Relaxed structures from a DFT study of the aqueous equilibrium [SnCl2(H2O)2] + Cl⁻ ⇌ [SnCl3]⁻ + 2 H2O

They can include metastable forms and fragments. Learned potentials proposed many of the starting structures.

A dissolved species (3 Cl and 1 Sn atoms, charge -1, singlet), relaxed in B3LYP-D4 in a continuum of water:
4
pbc="F F F"
Sn 0.417 -0.793 -0.493
Cl -2.035 -0.132 -0.798
Cl 1.287 1.596 -0.768
Cl 0.331 -0.671 2.06

A dissolved species with 12 outer waters (3 Cl, 24 H, 12 O and 1 Sn atoms, charge -1, singlet), relaxed in B3LYP-D4 in a continuum of water:
40
pbc="F F F"
Sn -0.925 -4.077 0.341
Cl -2.021 -2.257 1.757
Cl -0.244 -2.386 -1.529
Cl 1.353 -3.918 1.547
O 2.352 3 0.71
H 1.879 2.311 1.243
H 1.914 3.836 0.932
O 0.841 3.487 -3.798
H 1.011 2.931 -2.999
H 0.079 4.035 -3.558
O 2.66 -0.593 -1.692
H 1.914 -1.194 -1.862
H 2.257 0.309 -1.726
O 0.515 0.363 4.501
H 0.404 -0.62 4.464
H 1.285 0.509 5.071
O -3.433 -1.498 -1.933
H -3.462 -0.685 -1.371
H -2.513 -1.81 -1.853
O 1.392 1.874 -1.635
H 1.796 2.362 -0.876
H 0.58 1.476 -1.24
O 2.824 -1.04 1.029
H 2.821 -0.89 0.051
H 2.383 -1.903 1.146
O -3.374 0.767 -0.333
H -2.39 0.802 -0.235
H -3.605 1.566 -0.83
O 1.073 0.875 1.858
H 0.874 0.739 2.817
H 1.715 0.16 1.613
O 0.059 -2.34 4.224
H -0.683 -2.318 3.587
H 0.762 -2.786 3.721
O -3.857 -0.86 -4.583
H -3.686 -1.061 -3.63
H -3.252 -0.134 -4.793
O -0.644 0.607 -0.232
H -0.126 0.682 0.611
H -0.53 -0.321 -0.513

A dissolved species with 12 outer waters (3 Cl, 26 H, 13 O and 1 Sn atoms, charge -1, singlet), relaxed in B3LYP-D4 in a continuum of water:
43
pbc="F F F"
Sn -2.018 0.011 1.56
Cl -3.681 1.579 3.027
Cl 0.041 1.082 2.765
Cl -2.265 -1.916 3.249
O -0.124 -1.54 0.559
H -0.523 -2.204 -0.047
H 0.619 -1.985 1.04
O -1.179 -3.216 -1.38
H -0.456 -2.936 -1.996
H -1.983 -2.8 -1.729
O 2.15 -2.483 1.703
H 2.698 -1.891 1.125
H 2.392 -3.386 1.446
O -1.814 2.897 -1.339
H -1.871 1.982 -1.699
H -2.579 2.995 -0.726
O 3.043 3.621 0.285
H 3.582 3.517 -0.513
H 2.133 3.35 0.017
O 1.015 0.059 -1.266
H 0.95 0.986 -0.932
H 0.608 -0.487 -0.543
O -3.955 3.327 0.379
H -4.797 3.073 -0.03
H -3.914 2.8 1.208
O -1.624 0.288 -2.348
H -2.125 -0.317 -1.78
H -0.691 0.165 -2.065
O 3.441 -0.659 0.11
H 3.46 0.087 0.758
H 2.703 -0.422 -0.491
O 0.919 -2.269 -2.881
H 0.72 -2.119 -3.818
H 1.03 -1.374 -2.499
O 3.295 1.4 1.945
H 3.264 2.214 1.388
H 2.375 1.274 2.239
O -1.89 -4.455 1.14
H -1.962 -3.676 1.723
H -1.613 -4.091 0.278
O 0.569 2.542 -0.119
H -0.314 2.76 -0.521
H 0.371 2.218 0.781
